Relaxed structures: P63/mmc Hf(0001) on P63/mmc Ru(0001)

3 cells of Hf(0001) on 4 of Ru(0001), with [01-10] along [11-20]; the film is strained by −2.1% and −2.1% in the plane and +0.8% along its normal. The learned potential PET-MAD placed the film on the substrate, for up to three pairs of terminations. DFT then relaxed up to 6 Å on each side of the interface, with the rest of the substrate held and the rest of the film rigid, and the same atoms of each slab alone.

The interface (Hf15Ru24), relaxed in r2SCAN+rVV10:
39
Lattice="5.3983 0 0 -2.6992 4.6751 0 0 0 36" pbc="T T F"
Ru 0.001 1.557 6.522
Ru 2.7 1.557 6.522
Ru -1.349 3.895 6.522
Ru 1.35 3.895 6.522
Ru 1.35 0.779 8.574
Ru 4.049 0.779 8.574
Ru 0 3.117 8.574
Ru 2.699 3.117 8.574
Ru -0.001 1.557 10.726
Ru 2.699 1.557 10.726
Ru -1.35 3.895 10.726
Ru 1.349 3.895 10.726
Ru 1.336 0.784 12.856
Ru 4.038 0.782 12.868
Ru -0.008 3.12 12.854
Ru 2.691 3.117 12.856
Ru 2.677 1.54 14.962
Ru -0.008 1.577 14.963
Ru -1.353 3.892 14.965
Ru 1.367 3.891 14.964
Ru 1.22 0.752 17.095
Ru 4.042 0.786 17.095
Ru 2.757 3.022 17.091
Ru 0.038 3.23 17.091
Hf 2.285 0.801 19.418
Hf -0.463 2.31 19.416
Hf 2.214 3.935 19.413
Hf 0.452 0.788 21.943
Hf 3.145 2.357 21.942
Hf 0.445 3.906 21.94
Hf 2.25 0.792 24.486
Hf -0.449 2.35 24.486
Hf 2.25 3.909 24.486
Hf 0.449 0.786 27.059
Hf 3.148 2.345 27.059
Hf 0.449 3.903 27.059
Hf 2.247 0.787 29.511
Hf -0.452 2.345 29.511
Hf 2.247 3.904 29.511

The strained slab of P63/mmc Hf(0001) alone (Hf15), relaxed in r2SCAN+rVV10:
15
Lattice="5.3983 0 0 -2.6992 4.6751 0 0 0 24" pbc="T T F"
Hf 2.25 0.774 7.005
Hf -0.449 2.333 7.005
Hf 2.249 3.891 7.004
Hf 0.454 0.779 9.393
Hf 3.153 2.338 9.393
Hf 0.454 3.896 9.394
Hf 2.252 0.776 12.001
Hf -0.447 2.334 12.001
Hf 2.252 3.893 12.001
Hf 0.451 0.77 14.573
Hf 3.15 2.329 14.573
Hf 0.451 3.887 14.573
Hf 2.249 0.771 17.025
Hf -0.45 2.329 17.025
Hf 2.249 3.888 17.025
